Relaxed structures from a DFT study of W at the Σ19 (116)[1-10] symmetric tilt grain boundary in bcc Mo

They can include metastable forms and reference structures, such as a clean host or a free molecule. Learned potentials proposed many of the starting structures, and made any amorphous part.

A periodic cell (Mo107W), relaxed in r2SCAN with the first 14 atoms held:
108
Lattice="4.4559 6.867 0 -4.4559 6.867 0 0 0 28.1963" pbc="T T T"
Mo 1.114 2.808 0.49
Mo -1.114 4.983 0.503
Mo 1.114 9.675 0.49
Mo -1.114 11.85 0.503
Mo -3.342 7.111 1.03
Mo 1.114 7.111 1.03
Mo -1.114 2.448 1.872
Mo -1.114 9.315 1.872
Mo -1.114 6.894 26.593
Mo 3.342 6.894 26.593
Mo 1.114 4.845 27.133
Mo 1.114 11.712 27.133
Mo -1.114 2.544 27.307
Mo -1.114 9.411 27.307
Mo 1.115 4.702 2.201
Mo 1.115 11.569 2.201
Mo -1.113 6.808 2.64
Mo 3.342 6.808 2.64
Mo 1.114 2.084 3.319
Mo 1.115 8.95 3.319
Mo -1.113 4.298 3.737
Mo -1.113 11.165 3.737
Mo -3.341 6.452 4.227
Mo 1.115 6.452 4.228
Mo -1.112 1.742 4.806
Mo -1.112 8.609 4.806
Mo 1.116 3.928 5.28
Mo 1.116 10.795 5.28
Mo -1.112 6.099 5.765
Mo 3.344 6.099 5.765
Mo -3.34 8.253 6.312
Mo 1.116 8.254 6.313
Mo -1.113 3.56 6.815
Mo -1.111 10.427 6.815
Mo -3.34 5.735 7.307
Mo 1.116 5.734 7.311
Mo -1.113 7.888 7.858
Mo 3.345 7.888 7.858
Mo 1.116 3.194 8.346
Mo 1.116 10.064 8.348
Mo -1.112 5.37 8.841
Mo 3.345 5.37 8.841
Mo -3.339 7.534 9.376
Mo 1.117 7.54 9.375
Mo -1.11 2.832 9.898
Mo -1.113 9.699 9.898
W 1.117 5.034 10.335
Mo 1.117 11.901 10.331
Mo -1.11 7.174 10.946
Mo 3.344 7.174 10.946
Mo 1.117 2.442 11.424
Mo 1.117 9.312 11.426
Mo -1.118 4.684 11.834
Mo -1.105 11.551 11.834
Mo -3.339 6.841 12.498
Mo 1.116 6.838 12.492
Mo -1.113 2.02 13.036
Mo -1.111 8.887 13.036
Mo 1.116 4.325 13.212
Mo 1.116 11.192 13.216
Mo 1.117 1.877 14.601
Mo -1.11 4.051 14.591
Mo 1.117 8.744 14.601
Mo -1.112 10.917 14.591
Mo -1.113 6.614 15.127
Mo 3.344 6.614 15.126
Mo 1.116 4.41 15.971
Mo 1.116 11.277 15.972
Mo -1.112 2.156 16.3
Mo -1.112 9.023 16.3
Mo -3.341 6.918 16.739
Mo 1.115 6.918 16.739
Mo -1.112 4.776 17.418
Mo -1.113 11.643 17.418
Mo 1.115 2.561 17.836
Mo 1.115 9.428 17.836
Mo -1.113 7.275 18.326
Mo 3.343 7.275 18.326
Mo 1.116 5.119 18.905
Mo 1.116 11.986 18.905
Mo -1.112 2.934 19.379
Mo -1.112 9.801 19.379
Mo -3.34 7.63 19.864
Mo 1.116 7.63 19.864
Mo -1.113 5.476 20.412
Mo 3.343 5.476 20.412
Mo 1.115 3.303 20.914
Mo 1.115 10.169 20.914
Mo -1.113 7.996 21.407
Mo 3.343 7.996 21.407
Mo -3.341 5.844 21.957
Mo 1.115 5.844 21.957
Mo -1.113 3.669 22.446
Mo -1.113 10.536 22.446
Mo -3.341 8.362 22.94
Mo 1.115 8.363 22.94
Mo -1.112 6.197 23.474
Mo 3.344 6.197 23.474
Mo 1.115 4.036 23.995
Mo 1.115 10.903 23.995
Mo -1.113 1.832 24.428
Mo -1.113 8.699 24.428
Mo -3.341 6.559 25.045
Mo 1.115 6.558 25.045
Mo -1.113 4.425 25.523
Mo -1.112 11.292 25.523
Mo 1.114 2.182 25.929
Mo 1.114 9.049 25.928

A periodic cell (Mo107W), relaxed in r2SCAN with the first 14 atoms held:
108
Lattice="4.4559 6.867 0 -4.4559 6.867 0 0 0 28.1963" pbc="T T T"
Mo 1.114 2.808 0.49
Mo -1.114 4.983 0.503
Mo 1.114 9.675 0.49
Mo -1.114 11.85 0.503
Mo -3.342 7.111 1.03
Mo 1.114 7.111 1.03
Mo -1.114 2.448 1.872
Mo -1.114 9.315 1.872
Mo -1.114 6.894 26.593
Mo 3.342 6.894 26.593
Mo 1.114 4.845 27.133
Mo 1.114 11.712 27.133
Mo -1.114 2.544 27.307
Mo -1.114 9.411 27.307
Mo 1.114 4.701 2.201
Mo 1.114 11.568 2.201
Mo -1.114 6.806 2.64
Mo 3.341 6.806 2.64
Mo 1.114 2.081 3.318
Mo 1.114 8.948 3.318
Mo -1.114 4.295 3.737
Mo -1.115 11.162 3.737
Mo -3.343 6.449 4.227
Mo 1.113 6.449 4.227
Mo -1.114 1.738 4.806
Mo -1.114 8.605 4.806
Mo 1.114 3.923 5.28
Mo 1.114 10.79 5.28
Mo -1.114 6.094 5.765
Mo 3.342 6.094 5.765
Mo -3.342 8.248 6.312
Mo 1.114 8.248 6.312
Mo -1.114 3.554 6.815
Mo -1.114 10.421 6.815
Mo -3.342 5.728 7.308
Mo 1.113 5.728 7.308
Mo -1.114 7.88 7.858
Mo 3.341 7.879 7.858
Mo 1.113 3.188 8.347
Mo 1.114 10.055 8.347
Mo -1.114 5.362 8.84
Mo 3.342 5.362 8.84
Mo -3.342 7.527 9.374
Mo 1.114 7.527 9.375
Mo -1.114 2.821 9.896
Mo -1.114 9.688 9.896
Mo 1.114 5.026 10.327
Mo 1.114 11.893 10.327
Mo -1.114 7.166 10.947
Mo 3.342 7.166 10.947
Mo 1.114 2.433 11.423
Mo 1.114 9.3 11.424
Mo -1.114 4.676 11.827
Mo -1.115 11.543 11.827
Mo -3.342 6.835 12.491
Mo 1.113 6.833 12.496
Mo -1.115 2.014 13.039
Mo -1.114 8.881 13.039
Mo 1.113 4.314 13.205
Mo 1.113 11.183 13.204
Mo 1.114 1.887 14.604
Mo -1.114 4.059 14.583
Mo 1.114 8.75 14.602
Mo -1.114 10.926 14.584
Mo -1.123 6.623 15.136
Mo 3.35 6.623 15.137
Mo 1.114 4.427 15.965
Mo 1.114 11.28 15.964
Mo -1.113 2.17 16.3
Mo -1.115 9.037 16.3
W -3.343 6.935 16.74
Mo 1.113 6.931 16.74
Mo -1.116 4.79 17.415
Mo -1.113 11.657 17.415
Mo 1.113 2.58 17.836
Mo 1.113 9.441 17.837
Mo -1.115 7.289 18.328
Mo 3.341 7.289 18.328
Mo 1.114 5.133 18.904
Mo 1.114 12 18.902
Mo -1.115 2.948 19.379
Mo -1.113 9.815 19.379
Mo -3.342 7.642 19.863
Mo 1.114 7.642 19.866
Mo -1.113 5.486 20.412
Mo 3.341 5.486 20.412
Mo 1.114 3.313 20.914
Mo 1.114 10.18 20.915
Mo -1.115 8.006 21.407
Mo 3.342 8.006 21.407
Mo -3.342 5.853 21.957
Mo 1.114 5.854 21.957
Mo -1.114 3.678 22.446
Mo -1.114 10.544 22.446
Mo -3.342 8.371 22.939
Mo 1.114 8.371 22.94
Mo -1.113 6.204 23.474
Mo 3.343 6.204 23.474
Mo 1.115 4.042 23.994
Mo 1.115 10.91 23.995
Mo -1.113 1.838 24.427
Mo -1.114 8.705 24.427
Mo -3.341 6.563 25.046
Mo 1.115 6.563 25.046
Mo -1.113 4.428 25.523
Mo -1.113 11.295 25.523
Mo 1.114 2.186 25.928
Mo 1.114 9.052 25.928

A periodic cell (Mo107W), relaxed in r2SCAN with the first 14 atoms held:
108
Lattice="4.4559 6.867 0 -4.4559 6.867 0 0 0 28.1963" pbc="T T T"
Mo 1.114 2.808 0.49
Mo -1.114 4.983 0.503
Mo 1.114 9.675 0.49
Mo -1.114 11.85 0.503
Mo -3.342 7.111 1.03
Mo 1.114 7.111 1.03
Mo -1.114 2.448 1.872
Mo -1.114 9.315 1.872
Mo -1.114 6.894 26.593
Mo 3.342 6.894 26.593
Mo 1.114 4.845 27.133
Mo 1.114 11.712 27.133
Mo -1.114 2.544 27.307
Mo -1.114 9.411 27.307
Mo 1.114 4.701 2.2
Mo 1.114 11.568 2.2
Mo -1.115 6.806 2.64
Mo 3.341 6.806 2.64
Mo 1.113 2.08 3.318
Mo 1.114 8.947 3.318
Mo -1.115 4.295 3.737
Mo -1.115 11.162 3.737
Mo -3.343 6.448 4.227
Mo 1.113 6.448 4.227
Mo -1.114 1.737 4.805
Mo -1.114 8.604 4.805
Mo 1.114 3.922 5.279
Mo 1.114 10.789 5.279
Mo -1.114 6.093 5.764
Mo 3.342 6.093 5.764
Mo -3.342 8.247 6.312
Mo 1.113 8.247 6.312
Mo -1.115 3.553 6.814
Mo -1.115 10.42 6.814
Mo -3.342 5.727 7.307
Mo 1.113 5.727 7.307
Mo -1.114 7.878 7.858
Mo 3.341 7.878 7.857
Mo 1.113 3.187 8.346
Mo 1.114 10.054 8.346
Mo -1.114 5.36 8.839
Mo 3.341 5.36 8.838
Mo -3.342 7.526 9.374
Mo 1.114 7.526 9.374
Mo -1.114 2.819 9.895
Mo -1.114 9.686 9.895
Mo 1.114 5.024 10.325
Mo 1.114 11.891 10.325
Mo -1.114 7.165 10.947
Mo 3.342 7.164 10.946
Mo 1.114 2.43 11.422
Mo 1.114 9.297 11.422
Mo -1.115 4.673 11.825
Mo -1.115 11.541 11.824
Mo -3.342 6.832 12.496
Mo 1.113 6.832 12.496
Mo -1.115 2.013 13.04
Mo -1.115 8.884 13.037
Mo 1.115 4.313 13.202
Mo 1.112 11.18 13.202
Mo 1.113 1.884 14.6
Mo -1.114 4.062 14.581
Mo 1.115 8.751 14.6
Mo -1.114 10.931 14.584
Mo -1.115 6.628 15.13
Mo 3.341 6.622 15.145
Mo 1.105 4.423 15.963
Mo 1.122 11.289 15.963
Mo -1.114 2.173 16.299
Mo -1.114 9.041 16.301
Mo -3.343 6.931 16.741
Mo 1.113 6.931 16.741
Mo -1.115 4.79 17.416
W -1.115 11.659 17.41
Mo 1.115 2.578 17.834
Mo 1.112 9.445 17.834
Mo -1.115 7.288 18.326
Mo 3.341 7.295 18.33
Mo 1.113 5.132 18.904
Mo 1.114 11.999 18.904
Mo -1.114 2.948 19.379
Mo -1.114 9.812 19.381
Mo -3.341 7.644 19.865
Mo 1.113 7.644 19.865
Mo -1.114 5.488 20.413
Mo 3.342 5.487 20.409
Mo 1.113 3.313 20.914
Mo 1.114 10.18 20.915
Mo -1.114 8.006 21.408
Mo 3.342 8.007 21.408
Mo -3.342 5.854 21.957
Mo 1.114 5.854 21.957
Mo -1.114 3.678 22.447
Mo -1.114 10.545 22.447
Mo -3.342 8.371 22.939
Mo 1.114 8.371 22.94
Mo -1.113 6.204 23.475
Mo 3.343 6.204 23.473
Mo 1.115 4.043 23.995
Mo 1.114 10.909 23.995
Mo -1.114 1.838 24.428
Mo -1.114 8.705 24.427
Mo -3.342 6.563 25.046
Mo 1.115 6.563 25.046
Mo -1.113 4.429 25.523
Mo -1.113 11.296 25.523
Mo 1.114 2.186 25.928
Mo 1.114 9.053 25.928

A periodic cell (Mo107W), relaxed in r2SCAN with the first 14 atoms held:
108
Lattice="4.4559 6.867 0 -4.4559 6.867 0 0 0 28.1963" pbc="T T T"
Mo 1.114 2.808 0.49
Mo -1.114 4.983 0.503
Mo 1.114 9.675 0.49
Mo -1.114 11.85 0.503
Mo -3.342 7.111 1.03
Mo 1.114 7.111 1.03
Mo -1.114 2.448 1.872
Mo -1.114 9.315 1.872
Mo -1.114 6.894 26.593
Mo 3.342 6.894 26.593
Mo 1.114 4.845 27.133
Mo 1.114 11.712 27.133
Mo -1.114 2.544 27.307
Mo -1.114 9.411 27.307
Mo 1.114 4.701 2.201
Mo 1.114 11.568 2.201
Mo -1.115 6.806 2.64
Mo 3.341 6.806 2.64
Mo 1.114 2.081 3.318
Mo 1.113 8.948 3.318
Mo -1.115 4.296 3.737
Mo -1.115 11.163 3.737
Mo -3.343 6.449 4.227
Mo 1.113 6.449 4.227
Mo -1.114 1.738 4.805
Mo -1.114 8.605 4.806
Mo 1.114 3.923 5.28
Mo 1.114 10.79 5.28
Mo -1.114 6.094 5.765
Mo 3.342 6.094 5.764
Mo -3.342 8.248 6.313
Mo 1.113 8.248 6.312
Mo -1.114 3.554 6.814
Mo -1.114 10.422 6.814
Mo -3.343 5.728 7.307
Mo 1.114 5.728 7.307
Mo -1.114 7.88 7.859
Mo 3.341 7.881 7.856
Mo 1.113 3.19 8.346
Mo 1.114 10.057 8.346
Mo -1.114 5.363 8.84
Mo 3.342 5.364 8.84
Mo -3.342 7.528 9.374
Mo 1.114 7.528 9.374
Mo -1.114 2.82 9.894
Mo -1.114 9.692 9.894
Mo 1.113 5.027 10.329
Mo 1.115 11.893 10.329
W -1.114 7.168 10.945
Mo 3.342 7.167 10.948
Mo 1.116 2.432 11.424
Mo 1.113 9.299 11.424
Mo -1.115 4.669 11.828
Mo -1.114 11.544 11.829
Mo -3.339 6.832 12.497
Mo 1.111 6.832 12.497
Mo -1.115 2.017 13.039
Mo -1.115 8.888 13.037
Mo 1.114 4.311 13.208
Mo 1.113 11.178 13.209
Mo 1.114 1.885 14.601
Mo -1.114 4.065 14.589
Mo 1.114 8.752 14.601
Mo -1.114 10.933 14.589
Mo -1.115 6.628 15.139
Mo 3.341 6.629 15.135
Mo 1.114 4.424 15.969
Mo 1.113 11.291 15.969
Mo -1.114 2.171 16.3
Mo -1.114 9.038 16.3
Mo -3.343 6.932 16.741
Mo 1.113 6.932 16.741
Mo -1.115 4.789 17.418
Mo -1.115 11.656 17.418
Mo 1.113 2.575 17.836
Mo 1.113 9.442 17.836
Mo -1.115 7.288 18.328
Mo 3.341 7.288 18.328
Mo 1.114 5.13 18.905
Mo 1.114 11.997 18.905
Mo -1.114 2.945 19.38
Mo -1.114 9.812 19.379
Mo -3.342 7.641 19.864
Mo 1.114 7.641 19.864
Mo -1.114 5.486 20.412
Mo 3.342 5.486 20.412
Mo 1.114 3.312 20.914
Mo 1.114 10.179 20.914
Mo -1.114 8.005 21.408
Mo 3.342 8.005 21.408
Mo -3.342 5.853 21.957
Mo 1.114 5.853 21.957
Mo -1.114 3.677 22.447
Mo -1.114 10.544 22.447
Mo -3.342 8.37 22.94
Mo 1.114 8.37 22.94
Mo -1.113 6.203 23.474
Mo 3.343 6.203 23.474
Mo 1.115 4.042 23.995
Mo 1.115 10.909 23.995
Mo -1.114 1.837 24.428
Mo -1.113 8.704 24.428
Mo -3.341 6.563 25.046
Mo 1.115 6.562 25.046
Mo -1.113 4.428 25.523
Mo -1.113 11.295 25.523
Mo 1.114 2.185 25.928
Mo 1.114 9.052 25.928

A periodic cell (Mo107W), relaxed in r2SCAN with the first 14 atoms held:
108
Lattice="4.4559 6.867 0 -4.4559 6.867 0 0 0 28.1963" pbc="T T T"
Mo 1.114 2.808 0.49
Mo -1.114 4.983 0.503
Mo 1.114 9.675 0.49
Mo -1.114 11.85 0.503
Mo -3.342 7.111 1.03
Mo 1.114 7.111 1.03
Mo -1.114 2.448 1.872
Mo -1.114 9.315 1.872
Mo -1.114 6.894 26.593
Mo 3.342 6.894 26.593
Mo 1.114 4.845 27.133
Mo 1.114 11.712 27.133
Mo -1.114 2.544 27.307
Mo -1.114 9.411 27.307
Mo 1.114 4.702 2.201
Mo 1.114 11.568 2.2
Mo -1.115 6.807 2.64
Mo 3.341 6.807 2.64
Mo 1.113 2.082 3.319
Mo 1.113 8.949 3.318
Mo -1.115 4.296 3.737
Mo -1.115 11.163 3.737
Mo 1.113 6.45 4.227
Mo -3.343 6.45 4.227
Mo -1.114 1.739 4.806
Mo -1.114 8.606 4.806
Mo 1.114 3.924 5.281
Mo 1.114 10.792 5.279
Mo -1.114 6.095 5.765
Mo 3.341 6.095 5.765
Mo -3.343 8.249 6.312
Mo 1.113 8.25 6.312
Mo -1.115 3.556 6.815
Mo -1.115 10.423 6.815
Mo -3.343 5.728 7.307
Mo 1.113 5.73 7.308
Mo -1.114 7.881 7.857
Mo 3.34 7.881 7.857
Mo 1.113 3.191 8.349
Mo 1.113 10.058 8.346
Mo -1.116 5.365 8.84
Mo 3.342 5.365 8.84
Mo -3.342 7.529 9.374
Mo 1.114 7.531 9.374
Mo -1.116 2.825 9.894
Mo -1.113 9.692 9.894
Mo 1.113 5.029 10.33
Mo 1.113 11.895 10.329
Mo -1.117 7.171 10.948
Mo 3.343 7.171 10.948
W 1.114 2.438 11.424
Mo 1.113 9.305 11.423
Mo -1.112 4.679 11.83
Mo -1.118 11.546 11.829
Mo -3.343 6.833 12.498
Mo 1.113 6.844 12.494
Mo -1.112 2.028 13.034
Mo -1.119 8.895 13.034
Mo 1.113 4.334 13.22
Mo 1.113 11.183 13.209
Mo 1.113 1.885 14.596
Mo -1.118 4.062 14.591
Mo 1.113 8.749 14.601
Mo -1.112 10.929 14.591
Mo -1.115 6.624 15.128
Mo 3.339 6.625 15.128
Mo 1.113 4.419 15.973
Mo 1.113 11.289 15.97
Mo -1.115 2.166 16.299
Mo -1.114 9.033 16.299
Mo -3.343 6.929 16.74
Mo 1.112 6.928 16.74
Mo -1.115 4.786 17.419
Mo -1.115 11.653 17.418
Mo 1.113 2.571 17.835
Mo 1.113 9.438 17.836
Mo -1.116 7.284 18.326
Mo 3.341 7.285 18.326
Mo 1.113 5.128 18.906
Mo 1.113 11.995 18.905
Mo -1.114 2.942 19.379
Mo -1.114 9.809 19.379
Mo -3.342 7.638 19.864
Mo 1.113 7.638 19.864
Mo -1.115 5.484 20.412
Mo 3.341 5.484 20.412
Mo 1.113 3.31 20.914
Mo 1.113 10.177 20.914
Mo -1.115 8.003 21.407
Mo 3.341 8.003 21.407
Mo -3.342 5.851 21.957
Mo 1.114 5.851 21.957
Mo -1.114 3.675 22.446
Mo -1.114 10.542 22.446
Mo -3.342 8.369 22.939
Mo 1.114 8.368 22.939
Mo -1.113 6.202 23.474
Mo 3.342 6.202 23.474
Mo 1.114 4.041 23.995
Mo 1.114 10.908 23.995
Mo -1.114 1.836 24.428
Mo -1.114 8.703 24.428
Mo -3.341 6.562 25.046
Mo 1.114 6.562 25.046
Mo -1.113 4.427 25.523
Mo -1.113 11.294 25.523
Mo 1.114 2.184 25.928
Mo 1.114 9.052 25.928

A periodic cell (Mo107W), relaxed in r2SCAN with the first 14 atoms held:
108
Lattice="4.4559 6.867 0 -4.4559 6.867 0 0 0 28.1963" pbc="T T T"
Mo 1.114 2.808 0.49
Mo -1.114 4.983 0.503
Mo 1.114 9.675 0.49
Mo -1.114 11.85 0.503
Mo -3.342 7.111 1.03
Mo 1.114 7.111 1.03
Mo -1.114 2.448 1.872
Mo -1.114 9.315 1.872
Mo -1.114 6.894 26.593
Mo 3.342 6.894 26.593
Mo 1.114 4.845 27.133
Mo 1.114 11.712 27.133
Mo -1.114 2.544 27.307
Mo -1.114 9.411 27.307
Mo 1.114 4.701 2.201
Mo 1.114 11.568 2.201
Mo -1.114 6.807 2.641
Mo 3.341 6.807 2.641
Mo 1.114 2.082 3.319
Mo 1.114 8.949 3.319
Mo -1.114 4.296 3.737
Mo -1.114 11.163 3.737
Mo -3.342 6.45 4.228
Mo 1.113 6.45 4.227
Mo -1.114 1.74 4.806
Mo -1.114 8.607 4.806
Mo 1.115 3.925 5.281
Mo 1.115 10.792 5.28
Mo -1.114 6.096 5.765
Mo 3.342 6.096 5.765
Mo -3.342 8.251 6.313
Mo 1.114 8.25 6.313
Mo -1.114 3.557 6.815
Mo -1.114 10.424 6.815
Mo -3.342 5.731 7.309
Mo 1.114 5.731 7.308
Mo -1.114 7.883 7.859
Mo 3.342 7.883 7.859
Mo 1.114 3.191 8.349
Mo 1.114 10.059 8.348
Mo -1.113 5.365 8.841
Mo 3.342 5.365 8.841
Mo -3.341 7.531 9.376
Mo 1.115 7.531 9.375
Mo -1.113 2.826 9.896
Mo -1.113 9.693 9.896
Mo 1.114 5.03 10.328
Mo 1.114 11.897 10.328
Mo -1.113 7.171 10.947
Mo 3.342 7.171 10.947
Mo 1.115 2.438 11.425
Mo 1.115 9.306 11.424
Mo -1.116 4.683 11.829
Mo -1.112 11.55 11.829
Mo -3.342 6.841 12.499
Mo 1.114 6.839 12.495
Mo -1.117 2.023 13.036
Mo -1.112 8.89 13.036
Mo 1.114 4.319 13.209
Mo 1.114 11.189 13.21
W 1.115 1.882 14.603
Mo -1.111 4.062 14.586
Mo 1.115 8.752 14.604
Mo -1.116 10.929 14.586
Mo -1.123 6.628 15.127
Mo 3.349 6.628 15.126
Mo 1.114 4.423 15.966
Mo 1.114 11.285 15.968
Mo -1.113 2.169 16.299
Mo -1.114 9.035 16.299
Mo -3.343 6.928 16.741
Mo 1.113 6.93 16.739
Mo -1.115 4.786 17.417
Mo -1.114 11.653 17.417
Mo 1.113 2.572 17.832
Mo 1.114 9.439 17.836
Mo -1.114 7.284 18.326
Mo 3.34 7.284 18.326
Mo 1.114 5.128 18.904
Mo 1.114 11.995 18.904
Mo -1.114 2.943 19.378
Mo -1.114 9.81 19.378
Mo -3.342 7.639 19.864
Mo 1.114 7.638 19.863
Mo -1.114 5.484 20.411
Mo 3.342 5.484 20.411
Mo 1.114 3.31 20.913
Mo 1.114 10.177 20.914
Mo -1.114 8.003 21.407
Mo 3.342 8.003 21.407
Mo -3.342 5.851 21.957
Mo 1.114 5.851 21.957
Mo -1.114 3.675 22.446
Mo -1.114 10.542 22.446
Mo -3.342 8.369 22.939
Mo 1.114 8.368 22.939
Mo -1.113 6.202 23.473
Mo 3.343 6.202 23.473
Mo 1.115 4.041 23.994
Mo 1.115 10.907 23.995
Mo -1.113 1.836 24.427
Mo -1.114 8.703 24.427
Mo -3.341 6.562 25.045
Mo 1.115 6.562 25.045
Mo -1.113 4.427 25.523
Mo -1.113 11.294 25.523
Mo 1.114 2.185 25.928
Mo 1.114 9.051 25.928

A periodic cell (Mo107W), relaxed in r2SCAN with the first 14 atoms held:
108
Lattice="4.4559 6.867 0 -4.4559 6.867 0 0 0 28.1963" pbc="T T T"
Mo 1.114 2.808 0.49
Mo -1.114 4.983 0.503
Mo 1.114 9.675 0.49
Mo -1.114 11.85 0.503
Mo -3.342 7.111 1.03
Mo 1.114 7.111 1.03
Mo -1.114 2.448 1.872
Mo -1.114 9.315 1.872
Mo -1.114 6.894 26.593
Mo 3.342 6.894 26.593
Mo 1.114 4.845 27.133
Mo 1.114 11.712 27.133
Mo -1.114 2.544 27.307
Mo -1.114 9.411 27.307
Mo 1.114 4.701 2.2
Mo 1.114 11.568 2.2
Mo -1.114 6.807 2.64
Mo 3.341 6.806 2.64
Mo 1.113 2.082 3.318
Mo 1.114 8.949 3.318
Mo -1.115 4.296 3.736
Mo -1.115 11.163 3.736
Mo -3.343 6.45 4.226
Mo 1.113 6.45 4.226
Mo -1.114 1.739 4.805
Mo -1.114 8.606 4.805
Mo 1.114 3.925 5.279
Mo 1.114 10.792 5.279
Mo -1.114 6.095 5.764
Mo 3.342 6.096 5.764
Mo -3.342 8.25 6.311
Mo 1.113 8.25 6.311
Mo -1.114 3.556 6.814
Mo -1.114 10.423 6.814
Mo -3.343 5.73 7.306
Mo 1.114 5.73 7.306
Mo -1.114 7.882 7.856
Mo 3.341 7.882 7.857
Mo 1.114 3.191 8.345
Mo 1.113 10.058 8.345
Mo -1.114 5.364 8.839
Mo 3.342 5.364 8.839
Mo -3.342 7.53 9.373
Mo 1.114 7.53 9.373
Mo -1.114 2.825 9.893
Mo -1.114 9.691 9.894
Mo 1.115 5.03 10.325
Mo 1.113 11.897 10.325
Mo -1.114 7.169 10.943
Mo 3.342 7.172 10.945
Mo 1.113 2.437 11.421
Mo 1.115 9.304 11.421
Mo -1.114 4.68 11.825
Mo -1.115 11.549 11.829
Mo -3.342 6.841 12.491
Mo 1.113 6.841 12.491
Mo -1.115 2.021 13.036
Mo -1.115 8.881 13.033
Mo 1.109 4.322 13.203
Mo 1.117 11.188 13.203
Mo 1.115 1.887 14.601
Mo -1.114 4.062 14.586
Mo 1.113 8.754 14.601
W -1.114 10.93 14.585
Mo -1.115 6.62 15.133
Mo 3.341 6.626 15.133
Mo 1.112 4.42 15.972
Mo 1.115 11.287 15.972
Mo -1.114 2.17 16.302
Mo -1.114 9.029 16.309
Mo -3.343 6.929 16.743
Mo 1.113 6.929 16.743
Mo -1.115 4.786 17.419
Mo -1.115 11.652 17.417
Mo 1.111 2.571 17.839
Mo 1.115 9.438 17.839
Mo -1.115 7.283 18.33
Mo 3.341 7.285 18.328
Mo 1.114 5.128 18.907
Mo 1.113 11.995 18.907
Mo -1.114 2.943 19.381
Mo -1.114 9.809 19.382
Mo -3.342 7.638 19.866
Mo 1.114 7.638 19.866
Mo -1.114 5.483 20.413
Mo 3.342 5.483 20.412
Mo 1.114 3.31 20.916
Mo 1.113 10.177 20.916
Mo -1.114 8.003 21.409
Mo 3.341 8.003 21.408
Mo -3.342 5.851 21.959
Mo 1.114 5.851 21.959
Mo -1.114 3.675 22.448
Mo -1.114 10.542 22.448
Mo -3.342 8.368 22.941
Mo 1.114 8.368 22.941
Mo -1.113 6.202 23.475
Mo 3.343 6.202 23.475
Mo 1.115 4.041 23.996
Mo 1.114 10.908 23.996
Mo -1.114 1.836 24.428
Mo -1.114 8.703 24.428
Mo -3.341 6.562 25.046
Mo 1.114 6.562 25.046
Mo -1.113 4.427 25.524
Mo -1.113 11.294 25.524
Mo 1.114 2.185 25.929
Mo 1.114 9.051 25.929

A periodic cell (Mo107W), relaxed in r2SCAN with the first 14 atoms held:
108
Lattice="4.4559 6.867 0 -4.4559 6.867 0 0 0 28.1963" pbc="T T T"
Mo 1.114 2.808 0.49
Mo -1.114 4.983 0.503
Mo 1.114 9.675 0.49
Mo -1.114 11.85 0.503
Mo -3.342 7.111 1.03
Mo 1.114 7.111 1.03
Mo -1.114 2.448 1.872
Mo -1.114 9.315 1.872
Mo -1.114 6.894 26.593
Mo 3.342 6.894 26.593
Mo 1.114 4.845 27.133
Mo 1.114 11.712 27.133
Mo -1.114 2.544 27.307
Mo -1.114 9.411 27.307
Mo 1.114 4.7 2.201
Mo 1.114 11.567 2.201
Mo -1.115 6.805 2.641
Mo 3.341 6.805 2.641
Mo 1.113 2.079 3.319
Mo 1.113 8.946 3.319
Mo -1.115 4.293 3.737
Mo -1.115 11.16 3.738
Mo -3.343 6.447 4.228
Mo 1.113 6.447 4.228
Mo -1.114 1.735 4.806
Mo -1.114 8.602 4.806
Mo 1.113 3.92 5.28
Mo 1.114 10.787 5.28
Mo -1.115 6.091 5.765
Mo 3.341 6.091 5.765
Mo -3.343 8.244 6.313
Mo 1.113 8.244 6.313
Mo -1.115 3.55 6.816
Mo -1.115 10.417 6.816
Mo -3.343 5.723 7.308
Mo 1.113 5.723 7.308
Mo -1.115 7.875 7.859
Mo 3.341 7.875 7.859
Mo 1.113 3.183 8.348
Mo 1.113 10.05 8.348
Mo -1.115 5.356 8.84
Mo 3.341 5.356 8.84
Mo -3.342 7.522 9.376
Mo 1.113 7.522 9.376
Mo -1.115 2.815 9.898
Mo -1.115 9.682 9.896
Mo 1.112 5.02 10.327
Mo 1.113 11.887 10.327
Mo -1.115 7.16 10.948
Mo 3.341 7.16 10.948
Mo 1.113 2.426 11.424
Mo 1.113 9.293 11.424
Mo -1.115 4.67 11.826
Mo -1.115 11.537 11.825
Mo -3.346 6.826 12.501
Mo 1.115 6.826 12.501
Mo -1.116 2.009 13.05
Mo -1.116 8.874 13.037
Mo 1.114 4.309 13.203
Mo 1.111 11.176 13.203
Mo 1.11 1.883 14.6
Mo -1.115 4.073 14.583
Mo 1.117 8.749 14.6
Mo -1.115 10.922 14.58
Mo -1.116 6.632 15.132
W 3.341 6.645 15.134
Mo 1.116 4.436 15.962
Mo 1.109 11.303 15.962
Mo -1.115 2.183 16.3
Mo -1.115 9.042 16.301
Mo -3.344 6.939 16.74
Mo 1.113 6.939 16.74
Mo -1.115 4.797 17.416
Mo -1.115 11.666 17.41
Mo 1.114 2.584 17.834
Mo 1.111 9.451 17.834
Mo -1.116 7.295 18.329
Mo 3.34 7.294 18.326
Mo 1.113 5.136 18.903
Mo 1.113 12.003 18.903
Mo -1.114 2.952 19.378
Mo -1.114 9.82 19.378
Mo -3.342 7.647 19.863
Mo 1.113 7.647 19.863
Mo -1.115 5.492 20.411
Mo 3.341 5.492 20.41
Mo 1.113 3.318 20.912
Mo 1.113 10.185 20.912
Mo -1.115 8.011 21.407
Mo 3.341 8.011 21.406
Mo -3.342 5.857 21.956
Mo 1.114 5.857 21.956
Mo -1.114 3.681 22.445
Mo -1.114 10.549 22.445
Mo -3.342 8.374 22.939
Mo 1.114 8.374 22.939
Mo -1.114 6.207 23.474
Mo 3.342 6.207 23.473
Mo 1.114 4.045 23.994
Mo 1.114 10.912 23.994
Mo -1.114 1.84 24.427
Mo -1.114 8.707 24.427
Mo -3.342 6.565 25.045
Mo 1.114 6.565 25.045
Mo -1.113 4.43 25.523
Mo -1.113 11.297 25.523
Mo 1.114 2.187 25.928
Mo 1.114 9.054 25.928
